Relaxed structures: Rb2NiF5

In Rb2NiF5, the spins of the Ni atoms were started parallel, alternating in sign from one plane of Ni to the next, or absent. Indices refer to the conventional cell of the ordered crystal (P4/mmm). The atoms, the lattice and the sizes of the moments relaxed in each state.

Rb2NiF5 (P4/mmm), spins ferromagnetic, relaxed in PBEsol (VASP) (doubtful):
{"group": "P4/mmm", "cell": {"a": 5.975, "c": 3.965}, "sites": [["F", "1b", 0, 0, 0.5], ["F", "4j", 0.2151, 0.2151, 0], ["Ni", "1a", 0, 0, 0], ["Rb", "2e", 0, 0.5, 0.5]]}

Rb2NiF5 (P4/mmm), spins alternating (001) planes, relaxed in r2SCAN (VASP):
{"group": "P4/mmm", "cell": {"a": 5.98, "c": 3.996}, "sites": [["F", "1b", 0, 0, 0.5], ["F", "4j", 0.2152, 0.2152, 0], ["Ni", "1a", 0, 0, 0], ["Rb", "2e", 0, 0.5, 0.5]]}

Rb2NiF5 (P4/mmm), spins alternating (001) planes, relaxed in PBEsol (VASP):
{"group": "P4/mmm", "cell": {"a": 5.97, "c": 3.975}, "sites": [["F", "1b", 0, 0, 0.5], ["F", "4j", 0.2154, 0.2154, 0], ["Ni", "1a", 0, 0, 0], ["Rb", "2e", 0, 0.5, 0.5]]}

Rb2NiF5 (P4/mmm), spins alternating (100) planes, relaxed in r2SCAN (VASP):
{"group": "P4/mmm", "cell": {"a": 5.963, "c": 4.027}, "sites": [["F", "1b", 0, 0, 0.5], ["F", "4j", 0.2159, 0.2159, 0], ["Ni", "1a", 0, 0, 0], ["Rb", "2e", 0, 0.5, 0.5]]}

Rb2NiF5 (P4/mmm), spins alternating (100) planes, relaxed in PBEsol (VASP):
{"group": "P4/mmm", "cell": {"a": 5.974, "c": 3.966}, "sites": [["F", "1b", 0, 0, 0.5], ["F", "4j", 0.2151, 0.2151, 0], ["Ni", "1a", 0, 0, 0], ["Rb", "2e", 0, 0.5, 0.5]]}

Rb2NiF5 (P4/mmm), spins alternating (110) planes, relaxed in r2SCAN (VASP):
{"group": "P4/mmm", "cell": {"a": 5.965, "c": 4.027}, "sites": [["F", "1b", 0, 0, 0.5], ["F", "4j", 0.2158, 0.2158, 0], ["Ni", "1a", 0, 0, 0], ["Rb", "2e", 0, 0.5, 0.5]]}

Rb2NiF5 (P4/mmm), spins alternating (110) planes, relaxed in PBEsol (VASP):
{"group": "P4/mmm", "cell": {"a": 5.974, "c": 3.966}, "sites": [["F", "1b", 0, 0, 0.5], ["F", "4j", 0.2151, 0.2151, 0], ["Ni", "1a", 0, 0, 0], ["Rb", "2e", 0, 0.5, 0.5]]}

Rb2NiF5 (P4/mmm), no spin, relaxed in r2SCAN (VASP):
{"group": "P4/mmm", "cell": {"a": 6.0, "c": 3.962}, "sites": [["F", "1b", 0, 0, 0.5], ["F", "4j", 0.2141, 0.2141, 0], ["Ni", "1a", 0, 0, 0], ["Rb", "2e", 0, 0.5, 0.5]]}

Rb2NiF5 (P4/mmm), no spin, relaxed in PBEsol (VASP):
{"group": "P4/mmm", "cell": {"a": 5.975, "c": 3.965}, "sites": [["F", "1b", 0, 0, 0.5], ["F", "4j", 0.2151, 0.2151, 0], ["Ni", "1a", 0, 0, 0], ["Rb", "2e", 0, 0.5, 0.5]]}
